Relaxed structures: P-3m1 La2O3(01-11) on R-3m KLaTe2(0001)

4 cells of La2O3(01-11) on 6 of KLaTe2(0001), with [2-1-10] along [1-100]; the film is strained by +3.5% and +1.1% in the plane and −2.8% along its normal. The learned potential PET-MAD placed the film on the substrate, for up to three pairs of terminations. DFT then relaxed up to 6 Å on each side of the interface, with the rest of the substrate held and the rest of the film rigid, and the same atoms of each slab alone.

The interface (18 K, 74 La, 84 O and 36 Te atoms), relaxed in r2SCAN+rVV10:
212
Lattice="-7.0376 -4.0632 0 7.0376 -12.1895 0 0 0 57.6" pbc="T T F"
K 2.317 -12.209 6.881
K -0.028 -8.145 6.881
K -2.374 -4.082 6.881
Te -0.016 -13.557 8.804
Te -2.362 -9.494 8.804
Te 2.359 -9.475 8.768
Te -4.708 -5.43 8.804
Te 0.013 -5.412 8.768
Te -2.333 -1.349 8.768
La -0.023 -10.85 10.573
La 4.71 -10.828 10.551
La -2.369 -6.787 10.573
La 2.365 -6.765 10.551
La -4.714 -2.724 10.573
La 0.019 -2.702 10.551
Te 2.346 -12.19 12.33
Te 0 -8.126 12.33
Te 4.692 -8.126 12.33
Te -2.346 -4.063 12.33
Te 2.346 -4.063 12.33
Te 0 0 12.33
K 0 -13.544 14.594
K -2.346 -9.481 14.594
K 2.346 -9.481 14.594
K -4.692 -5.418 14.594
K 0 -5.418 14.594
K -2.346 -1.354 14.594
Te 0 -10.835 16.858
Te 4.692 -10.835 16.858
Te -2.346 -6.772 16.858
Te 2.346 -6.772 16.858
Te -4.692 -2.709 16.858
Te 0 -2.709 16.858
La 2.346 -12.19 18.637
La 0 -8.126 18.637
La 4.692 -8.126 18.637
La -2.346 -4.063 18.637
La 2.346 -4.063 18.637
La 0 0 18.637
Te 0 -13.544 20.417
Te -2.346 -9.481 20.417
Te 2.346 -9.481 20.417
Te -4.692 -5.418 20.417
Te 0 -5.418 20.417
Te -2.346 -1.354 20.417
K 0 -10.835 22.681
K 4.692 -10.835 22.681
K -2.346 -6.772 22.681
K 2.346 -6.772 22.681
K -4.692 -2.709 22.681
K 0 -2.709 22.681
Te 2.346 -12.19 24.945
Te 0 -8.126 24.945
Te 4.692 -8.126 24.945
Te -2.346 -4.063 24.945
Te 2.346 -4.063 24.945
Te 0 0 24.945
La 0.001 -13.548 26.712
La -2.342 -9.511 26.672
La 2.381 -9.464 26.743
La -4.748 -5.428 26.668
La 0.019 -5.399 26.706
La -2.326 -1.344 26.751
Te -2.486 -6.82 28.375
Te -4.735 -2.795 28.44
Te 0 -10.851 28.522
Te 4.769 -10.761 28.549
Te 2.425 -6.715 28.477
Te 0.023 -2.701 28.581
K -0.119 -7.952 30.108
K 2.45 -12.276 30.221
K -2.317 -4.253 30.244
O -1.663 -9.48 31.923
O 0.011 -0.196 31.895
O 1.737 -7.572 32.006
O -3.362 -2.443 32.051
La 3.999 -7.243 32.206
La -4.804 -4.357 32.461
La -0.997 -2.174 32.457
La 0.68 -9.688 32.628
O -1.761 -5.323 32.779
O 0.199 -12.154 32.937
O 3.088 -10.471 32.907
O 1.523 -2.726 32.889
La 6.057 -10.689 32.991
La -2.668 -7.681 33.017
La 0.688 -5.783 33.087
La 2.61 -12.868 33.287
O 3.015 -5.516 33.524
O 1.237 -14.8 33.711
O 4.982 -12.63 33.712
O -0.431 -7.737 33.722
O 4.394 -7.895 34.47
O -4.338 -4.833 34.721
O -0.85 -2.857 34.708
O 0.913 -9.999 34.895
La -0.381 -11.976 35.308
La 3.273 -9.864 35.294
La -2.053 -4.813 35.288
La 1.494 -2.773 35.264
O -2.885 -7.513 35.532
O 0.667 -5.519 35.533
O 5.88 -10.417 35.583
O 2.516 -12.703 35.651
La 3.355 -6.083 35.835
La 1.642 -15.257 35.97
La 5.161 -13.238 35.961
La -0.137 -8.167 35.974
O -1.433 -10.124 36.512
O 2.212 -8.03 36.506
O -3.089 -3.003 36.533
O 0.412 -0.94 36.522
O 0.001 -12.441 37.619
O 3.52 -10.41 37.619
O -1.758 -5.331 37.619
O 1.761 -3.299 37.619
La 2.311 -12.396 38.199
La 5.83 -10.364 38.199
La -2.967 -7.317 38.199
La 0.552 -5.285 38.199
O 1.511 -15.063 38.503
O 5.03 -13.032 38.503
O -0.248 -7.953 38.503
O 3.271 -5.921 38.503
La -1.046 -10.621 38.806
La 2.472 -8.59 38.806
La -2.806 -3.511 38.806
La 0.713 -1.479 38.806
O 1.261 -10.574 39.392
O 4.779 -8.542 39.392
O -4.018 -5.495 39.392
O -0.499 -3.463 39.392
O 2.599 -12.877 40.502
O 6.118 -10.846 40.502
O -2.679 -7.798 40.502
O 0.84 -5.767 40.502
La 1.39 -14.864 41.082
La 4.909 -12.832 41.082
La -0.369 -7.753 41.082
La 3.15 -5.721 41.082
O -1.169 -10.42 41.386
O 2.349 -8.389 41.386
O -2.929 -3.31 41.386
O 0.59 -1.278 41.386
La 1.551 -11.057 41.689
La 5.07 -9.026 41.689
La -3.727 -5.978 41.689
La -0.208 -3.947 41.689
O 0.339 -13.041 42.275
O 3.858 -11.01 42.275
O -1.42 -5.931 42.275
O 2.099 -3.899 42.275
O -0.082 -8.234 43.385
O 3.437 -6.203 43.385
O -5.36 -3.155 43.385
O -1.841 -1.124 43.385
La -1.29 -10.221 43.965
La 2.228 -8.189 43.965
La -3.05 -3.11 43.965
La 0.469 -1.079 43.965
O 1.428 -10.856 44.269
O 4.947 -8.825 44.269
O -3.85 -5.777 44.269
O -0.331 -3.746 44.269
La 0.63 -13.525 44.572
La 4.149 -11.493 44.572
La -1.129 -6.414 44.572
La 2.389 -4.383 44.572
O 2.937 -13.478 45.158
O 6.456 -11.446 45.158
O -2.341 -8.399 45.158
O 1.178 -6.367 45.158
O -0.994 -10.724 46.247
O 2.525 -8.692 46.247
O -2.753 -3.613 46.247
O 0.766 -1.582 46.247
La 1.305 -10.642 46.814
La 4.823 -8.611 46.814
La -3.974 -5.563 46.814
La -0.455 -3.532 46.814
O 0.484 -13.298 47.208
O 4.003 -11.267 47.208
O -1.276 -6.188 47.208
O 2.243 -4.156 47.208
La 3.224 -13.965 47.475
La 6.743 -11.933 47.475
La -2.054 -8.886 47.475
La 1.465 -6.854 47.475
O 0.266 -8.836 48.047
O 3.785 -6.805 48.047
O -5.012 -3.757 48.047
O -1.493 -1.726 48.047
O 1.55 -11.09 49.098
O 5.069 -9.058 49.098
O -3.728 -6.011 49.098
O -0.21 -3.979 49.098
La 0.342 -13.071 49.66
La 3.861 -11.039 49.66
La -1.417 -5.96 49.66
La 2.101 -3.929 49.66
O 3.036 -13.545 49.833
O 6.555 -11.514 49.833
O -2.242 -8.466 49.833
O 1.276 -6.435 49.833
La 0.529 -9.343 50.298
La 4.048 -7.311 50.298
La -4.749 -4.264 50.298
La -1.23 -2.232 50.298
O -0.694 -11.272 50.796
O 2.825 -9.24 50.796
O -2.453 -4.161 50.796
O 1.066 -2.13 50.796

The strained slab of P-3m1 La2O3(01-11) alone (56 La and 84 O atoms), relaxed in r2SCAN+rVV10:
140
Lattice="-7.0376 -4.0632 0 7.0376 -12.1895 0 0 0 32" pbc="T T F"
O -1.758 -9.573 6.551
O 1.76 -7.541 6.551
O -3.518 -2.462 6.551
O 0.001 -0.431 6.551
La 0.494 -9.495 7.084
La 4.013 -7.463 7.084
La -4.785 -4.416 7.084
La -1.266 -2.384 7.084
O 0.114 -12.091 7.51
O 3.633 -10.059 7.51
O -5.164 -7.012 7.51
O -1.645 -4.98 7.51
La 2.479 -12.856 7.679
La 5.998 -10.824 7.679
La -2.799 -7.777 7.679
La 0.719 -5.745 7.679
O 1.268 -14.778 8.267
O 4.786 -12.746 8.267
O -0.492 -7.667 8.267
O 3.027 -5.636 8.267
O 0.916 -9.895 9.34
O 4.435 -7.864 9.34
O -4.362 -4.816 9.34
O -0.843 -2.785 9.34
La -0.285 -11.887 9.907
La 3.234 -9.856 9.907
La -2.045 -4.777 9.907
La 1.474 -2.745 9.907
O 2.362 -12.598 10.166
O 5.881 -10.567 10.166
O -2.916 -7.52 10.166
O 0.603 -5.488 10.166
La 1.615 -15.211 10.554
La 5.133 -13.179 10.554
La -0.145 -8.1 10.554
La 3.374 -6.069 10.554
O -1.364 -10.046 11.142
O 2.154 -8.014 11.142
O -3.124 -2.935 11.142
O 0.395 -0.904 11.142
O -0.022 -12.397 12.235
O 3.496 -10.365 12.235
O -1.782 -5.286 12.235
O 1.737 -3.255 12.235
La 2.288 -12.352 12.815
La 5.806 -10.32 12.815
La -2.99 -7.273 12.815
La 0.528 -5.241 12.815
O 1.487 -15.019 13.119
O 5.006 -12.987 13.119
O -0.272 -7.908 13.119
O 3.247 -5.877 13.119
La -1.07 -10.577 13.421
La 2.449 -8.546 13.421
La -2.83 -3.466 13.421
La 0.689 -1.435 13.421
O 1.237 -10.53 14.007
O 4.756 -8.498 14.007
O -4.041 -5.451 14.007
O -0.523 -3.419 14.007
O 2.575 -12.833 15.118
O 6.094 -10.801 15.118
O -2.703 -7.754 15.118
O 0.816 -5.722 15.118
La 1.367 -14.819 15.698
La 4.885 -12.788 15.698
La -0.393 -7.709 15.698
La 3.126 -5.677 15.698
O -1.193 -10.376 16.002
O 2.326 -8.345 16.002
O -2.953 -3.266 16.002
O 0.566 -1.234 16.002
La 1.527 -11.013 16.304
La 5.046 -8.982 16.304
La -3.751 -5.934 16.304
La -0.232 -3.902 16.304
O 0.316 -12.997 16.89
O 3.834 -10.966 16.89
O -1.444 -5.887 16.89
O 2.075 -3.855 16.89
O -0.105 -8.19 18.001
O 3.413 -6.159 18.001
O -5.384 -3.111 18.001
O -1.865 -1.079 18.001
La -1.314 -10.176 18.581
La 2.205 -8.145 18.581
La -3.074 -3.066 18.581
La 0.445 -1.034 18.581
O 1.404 -10.812 18.885
O 4.923 -8.78 18.885
O -3.874 -5.733 18.885
O -0.355 -3.701 18.885
La 0.606 -13.481 19.187
La 4.125 -11.449 19.187
La -1.153 -6.37 19.187
La 2.366 -4.339 19.187
O 2.913 -13.433 19.773
O 6.432 -11.402 19.773
O -2.365 -8.354 19.773
O 1.154 -6.323 19.773
O -1.018 -10.68 20.863
O 2.501 -8.648 20.863
O -2.777 -3.569 20.863
O 0.742 -1.537 20.863
La 1.281 -10.598 21.43
La 4.8 -8.566 21.43
La -3.997 -5.519 21.43
La -0.479 -3.487 21.43
O 0.46 -13.254 21.824
O 3.979 -11.223 21.824
O -1.299 -6.144 21.824
O 2.219 -4.112 21.824
La 3.2 -13.921 22.091
La 6.719 -11.889 22.091
La -2.078 -8.841 22.091
La 1.441 -6.81 22.091
O 0.243 -8.792 22.662
O 3.761 -6.76 22.662
O -5.035 -3.713 22.662
O -1.517 -1.681 22.662
O 1.526 -11.045 23.714
O 5.045 -9.014 23.714
O -3.752 -5.966 23.714
O -0.233 -3.935 23.714
La 0.318 -13.027 24.276
La 3.837 -10.995 24.276
La -1.441 -5.916 24.276
La 2.078 -3.884 24.276
O 3.012 -13.501 24.448
O 6.531 -11.47 24.448
O -2.266 -8.422 24.448
O 1.253 -6.391 24.448
La 0.506 -9.299 24.914
La 4.024 -7.267 24.914
La -4.772 -4.22 24.914
La -1.254 -2.188 24.914
O -0.718 -11.227 25.412
O 2.801 -9.196 25.412
O -2.477 -4.117 25.412
O 1.042 -2.085 25.412
